Relaxed crystal structures

SnS2 (Ibam), relaxed in HSE06+D3:
{"group": "Ibam", "cell": {"a": 5.936, "b": 8.65, "c": 6.394}, "sites": [["Sn", "4a", 0, 0, 0.25], ["S", "8j", 0.2296, 0.1348, 0]]}

MgBr2 (Ibam), relaxed in HSE06+D3:
{"group": "Ibam", "cell": {"a": 6.366, "b": 8.577, "c": 6.699}, "sites": [["Mg", "4a", 0, 0, 0.25], ["Br", "8j", 0.2342, 0.1308, 0]]}
